Relaxed surfaces of Pd8In2As (P4/mmm)

Miller indices refer to the conventional cell with roughly a = 4.0 Å, c = 11.1 Å. A slab's termination, or an adsorbate's site, needn't be the most stable one. Unless it was free, the lattice is the bulk crystal's, which may come from another functional.

A (113) slab (5 As, 10 In and 40 Pd atoms), relaxed in r2SCAN:
55
Lattice="5.6758 0 0 2.8379 13.9004 0 0 0 23.7383" pbc="T T F"
Pd 1.42 0.355 7.253
Pd 4.256 0.355 7.253
In 2.838 2.773 7.285
As 5.676 12.175 7.335
Pd 5.676 2.771 7.36
Pd 1.416 5.215 7.461
Pd 4.26 5.215 7.461
In 5.676 7.652 7.485
Pd 2.838 7.651 7.576
Pd 4.291 10.109 7.644
Pd 7.061 10.109 7.644
Pd 4.261 12.455 9.384
Pd 7.09 12.455 9.384
In 5.676 1.022 9.546
Pd 2.838 1.025 9.574
Pd 1.423 3.462 9.643
Pd 4.252 3.462 9.643
As 2.838 10.452 9.589
In 2.838 5.9 9.755
Pd 5.676 5.923 9.756
Pd 4.252 8.384 9.863
Pd 7.1 8.384 9.863
Pd 4.26 10.733 11.638
Pd 7.092 10.733 11.638
Pd 2.838 13.199 11.773
In 5.676 13.191 11.754
Pd 1.419 1.736 11.869
Pd 4.257 1.736 11.869
As 5.676 8.686 11.869
Pd 2.838 4.173 11.965
In 5.676 4.181 11.985
Pd 1.416 6.639 12.101
Pd 4.26 6.639 12.101
Pd 4.252 8.988 13.875
Pd 7.1 8.988 13.875
Pd 5.676 11.449 13.982
In 2.838 11.472 13.983
Pd 1.414 0.01 14.095
Pd 4.261 0.01 14.095
As 2.838 6.92 14.149
In 2.838 2.449 14.192
Pd 5.676 2.447 14.164
Pd 1.415 4.917 14.354
Pd 4.261 4.917 14.354
Pd 4.291 7.263 16.094
Pd 7.061 7.263 16.094
Pd 2.838 9.721 16.162
In 5.676 9.72 16.253
Pd 4.26 12.156 16.277
Pd 7.092 12.156 16.277
Pd 2.838 0.701 16.378
As 5.676 5.196 16.403
In 5.676 0.698 16.453
Pd 1.418 3.116 16.485
Pd 4.258 3.116 16.485

A (001) slab (2 As, 4 In and 16 Pd atoms), relaxed in r2SCAN with the first 8 atoms held:
22
Lattice="5.6758 0 0 0 5.6758 0 0 0 23.3053" pbc="T T F"
Pd 0 0 11.144
In 2.838 0 11.138
In 0 2.838 11.138
Pd 2.838 2.838 11.144
Pd 1.419 1.419 13.166
Pd 4.257 1.419 13.166
Pd 1.419 4.257 13.166
Pd 4.257 4.257 13.166
Pd 0 0 7.204
In 2.838 0 7.206
In 0 2.838 7.206
Pd 2.838 2.838 7.204
Pd 1.421 1.416 9.16
Pd 4.259 1.421 9.16
Pd 1.416 4.254 9.16
Pd 4.254 4.259 9.16
As 0 0 14.751
As 2.838 2.838 14.751
Pd 1.851 0.987 15.994
Pd 4.689 1.851 15.994
Pd 0.987 3.824 15.994
Pd 3.824 4.689 15.994

A (112) slab (10 As, 20 In and 80 Pd atoms), relaxed in r2SCAN:
110
Lattice="11.3517 0 0 0 12.3674 0 0 0 26.947" pbc="T T F"
As 11.344 12.231 7.298
Pd 1.417 10.363 7.838
Pd 9.931 10.359 7.849
Pd 4.319 10.311 7.874
Pd 7.03 10.311 7.889
In 5.677 7.895 8.111
In 11.35 7.945 8.112
Pd 2.841 7.945 8.183
Pd 8.509 7.945 8.194
Pd 4.258 5.539 8.511
Pd 7.099 5.538 8.518
Pd 1.413 5.556 8.511
Pd 9.933 5.556 8.518
In 2.844 3.143 8.768
In 8.509 3.14 8.78
Pd 11.348 3.137 8.806
Pd 5.68 3.159 8.841
Pd 1.437 0.722 9.026
Pd 9.911 0.723 9.036
Pd 4.303 0.749 9.123
Pd 7.056 0.75 9.139
As 2.905 11.16 9.629
As 8.446 11.157 9.642
Pd 1.437 9.126 10.3
Pd 4.253 9.107 10.327
Pd 7.103 9.1 10.341
Pd 9.912 9.118 10.313
In 2.841 6.647 10.638
Pd 5.678 6.657 10.649
Pd 11.35 6.67 10.641
In 8.512 6.646 10.658
Pd 1.419 4.229 10.963
Pd 4.252 4.225 10.974
Pd 7.103 4.23 10.988
Pd 9.931 4.235 10.977
Pd 2.831 1.821 11.29
In 5.679 1.83 11.312
Pd 8.522 1.824 11.316
In 11.35 1.812 11.255
Pd 7.091 11.748 11.646
Pd 1.429 11.755 11.584
Pd 4.263 11.751 11.634
Pd 9.923 11.755 11.594
As 5.678 9.779 12.217
As 11.35 9.794 12.187
Pd 1.411 7.804 12.79
Pd 4.265 7.79 12.803
Pd 7.086 7.788 12.828
Pd 9.945 7.801 12.817
Pd 2.836 5.337 13.122
In 5.679 5.334 13.148
In 11.349 5.34 13.135
Pd 8.516 5.342 13.159
Pd 1.417 2.923 13.452
Pd 4.257 2.928 13.474
Pd 7.097 2.933 13.495
Pd 9.933 2.928 13.474
In 2.834 0.521 13.799
Pd 5.677 0.518 13.825
In 8.517 0.515 13.812
Pd 11.35 0.514 13.788
Pd 1.427 10.434 14.119
Pd 4.249 10.433 14.144
Pd 9.921 10.421 14.13
Pd 7.103 10.419 14.157
As 2.836 8.444 14.73
As 8.515 8.428 14.76
Pd 1.423 6.475 15.301
Pd 4.251 6.472 15.313
Pd 7.084 6.467 15.363
Pd 9.943 6.468 15.353
In 2.835 4.025 15.635
Pd 11.343 4.031 15.631
Pd 5.682 4.035 15.657
In 8.516 4.043 15.692
Pd 1.411 1.625 15.959
Pd 4.262 1.63 15.973
Pd 7.094 1.627 15.984
Pd 9.935 1.621 15.97
In 0.002 11.577 16.289
Pd 2.836 11.566 16.298
In 5.673 11.575 16.309
Pd 8.515 11.553 16.306
Pd 1.41 9.123 16.606
Pd 4.261 9.116 16.62
Pd 7.077 9.097 16.647
Pd 9.953 9.105 16.634
As 0.068 7.066 17.305
As 5.608 7.062 17.318
Pd 1.458 5.105 17.808
Pd 4.211 5.106 17.824
Pd 7.077 5.133 17.921
Pd 9.954 5.133 17.911
Pd 2.834 2.697 18.106
Pd 8.517 2.718 18.141
In 0.005 2.715 18.167
In 5.67 2.713 18.179
Pd 1.415 0.317 18.429
Pd 4.256 0.316 18.436
Pd 7.1 0.299 18.436
Pd 9.933 0.299 18.429
Pd 0.004 10.278 18.753
In 2.837 10.327 18.836
Pd 5.673 10.277 18.764
In 8.516 10.278 18.836
Pd 1.484 7.912 19.058
Pd 4.195 7.911 19.073
Pd 7.096 7.86 19.109
Pd 9.935 7.864 19.098
As 8.521 5.991 19.649

A (100) slab (3 As, 6 In and 24 Pd atoms), relaxed in r2SCAN with the first 11 atoms held:
33
Lattice="4.0134 0 0 0 10.988 0 0 0 24.3735" pbc="T T F"
As 0 0 11.183
Pd 2.007 1.484 11.183
Pd 0 3.507 11.183
Pd 2.007 5.494 11.183
Pd 0 7.481 11.183
Pd 2.007 9.504 11.183
Pd 0 1.484 13.19
In 2.007 3.513 13.19
Pd 0 5.494 13.19
In 2.007 7.475 13.19
Pd 0 9.504 13.19
As 0 0 7.131
Pd 2.007 1.44 7.219
Pd 2.007 9.548 7.219
Pd 0 3.467 7.279
Pd 2.007 5.494 7.262
Pd 0 7.521 7.279
Pd 0 1.456 9.186
In 2.007 3.493 9.165
Pd 0 5.494 9.184
In 2.007 7.495 9.165
Pd 0 9.532 9.186
Pd 2.007 1.475 15.186
Pd 0 3.524 15.155
Pd 2.007 5.494 15.189
Pd 0 7.464 15.155
Pd 2.007 9.513 15.186
As 0 0 15.281
Pd 0 1.631 17.151
In 2.007 3.526 17.165
Pd 0 5.494 17.153
In 2.007 7.462 17.165
Pd 0 9.357 17.151
